Relaxed structures: Sr2Sn3O8

In Sr2Sn3O8, every Sn atom was replaced by Ti, Zr or Pb. Each began in the structure of Sr2Sn3O8, and the atoms and the lattice relaxed within its symmetry.

Sr2Sn3O8 (C2/m), relaxed in HSE06 (VASP):
{"group": "C2/m", "cell": {"a": 11.933, "b": 6.43, "c": 5.405, "beta": 110.4}, "sites": [["O", "4i", 0.0958, 0, 0.4079], ["O", "4i", 0.1057, 0.5, 0.4603], ["O", "8j", 0.1009, 0.2177, 0.8907], ["Sn", "2a", 0, 0, 0], ["Sn", "4h", 0, 0.2608, 0.5], ["Sr", "4i", 0.2193, 0.5, 0.1615]]}

Sr2Sn3O8 (C2/m), relaxed in AM05 (SIESTA):
{"group": "C2/m", "cell": {"a": 11.898, "b": 6.509, "c": 5.463, "beta": 110.38}, "sites": [["O", "4i", 0.0987, 0, 0.4099], ["O", "4i", 0.1099, 0.5, 0.4646], ["O", "8j", 0.1046, 0.2174, 0.8929], ["Sn", "2a", 0, 0, 0], ["Sn", "4h", 0, 0.2606, 0.5], ["Sr", "4i", 0.2203, 0.5, 0.1582]]}

Sr2Ti3O8 (C2/m), relaxed in HSE06 (VASP):
{"group": "C2/m", "cell": {"a": 11.73, "b": 6.127, "c": 5.111, "beta": 110.08}, "sites": [["O", "4i", 0.0942, 0, 0.3989], ["O", "4i", 0.1003, 0.5, 0.4677], ["O", "8j", 0.0957, 0.2172, 0.8854], ["Sr", "4i", 0.2239, 0.5, 0.1683], ["Ti", "2a", 0, 0, 0], ["Ti", "4h", 0, 0.2652, 0.5]]}

Sr2Pb3O8 (C2/m), relaxed in PBEsol (VASP):
{"group": "C2/m", "cell": {"a": 12.019, "b": 6.722, "c": 5.633, "beta": 110.9}, "sites": [["O", "4i", 0.1026, 0, 0.4158], ["O", "4i", 0.1107, 0.5, 0.453], ["O", "8j", 0.1099, 0.2186, 0.8984], ["Pb", "2a", 0, 0, 0], ["Pb", "4h", 0, 0.2613, 0.5], ["Sr", "4i", 0.2193, 0.5, 0.1569]]}

Sr2Pb3O8 (C2/m), relaxed in r2SCAN (VASP):
{"group": "C2/m", "cell": {"a": 12.091, "b": 6.741, "c": 5.637, "beta": 110.96}, "sites": [["O", "4i", 0.1015, 0, 0.4151], ["O", "4i", 0.11, 0.5, 0.4543], ["O", "8j", 0.1085, 0.2184, 0.8976], ["Pb", "2a", 0, 0, 0], ["Pb", "4h", 0, 0.2615, 0.5], ["Sr", "4i", 0.2195, 0.5, 0.1578]]}

Sr2Pb3O8 (C2/m), relaxed in AM05 (SIESTA):
{"group": "C2/m", "cell": {"a": 12.04, "b": 6.786, "c": 5.692, "beta": 110.81}, "sites": [["O", "4i", 0.1038, 0, 0.4167], ["O", "4i", 0.1132, 0.5, 0.4564], ["O", "8j", 0.1121, 0.2177, 0.8989], ["Pb", "2a", 0, 0, 0], ["Pb", "4h", 0, 0.2607, 0.5], ["Sr", "4i", 0.22, 0.5, 0.155]]}

Sr2Pb3O8 (C2/m), held on the lattice of Sr2Sn3O8, relaxed in HSE06 (VASP):
{"group": "C2/m", "cell": {"a": 11.934, "b": 6.43, "c": 5.405, "beta": 110.4}, "sites": [["O", "4i", 0.1028, 0, 0.4156], ["O", "4i", 0.115, 0.5, 0.4634], ["O", "8j", 0.1085, 0.2224, 0.9011], ["Pb", "2a", 0, 0, 0], ["Pb", "4h", 0, 0.2629, 0.5], ["Sr", "4i", 0.223, 0.5, 0.1627]]}

Sr2Pb3O8 (C2/m), held on the lattice of Sr2Sn3O8, relaxed in PBEsol (VASP):
{"group": "C2/m", "cell": {"a": 11.882, "b": 6.442, "c": 5.416, "beta": 110.43}, "sites": [["O", "4i", 0.1056, 0, 0.4173], ["O", "4i", 0.1189, 0.5, 0.469], ["O", "8j", 0.1108, 0.2233, 0.9038], ["Pb", "2a", 0, 0, 0], ["Pb", "4h", 0, 0.2631, 0.5], ["Sr", "4i", 0.223, 0.5, 0.162]]}

Sr2Pb3O8 (C2/m), held on the lattice of Sr2Sn3O8, relaxed in r2SCAN (VASP):
{"group": "C2/m", "cell": {"a": 11.945, "b": 6.445, "c": 5.416, "beta": 110.44}, "sites": [["O", "4i", 0.1044, 0, 0.4166], ["O", "4i", 0.1181, 0.5, 0.4692], ["O", "8j", 0.1095, 0.2234, 0.9032], ["Pb", "2a", 0, 0, 0], ["Pb", "4h", 0, 0.2633, 0.5], ["Sr", "4i", 0.2235, 0.5, 0.1629]]}
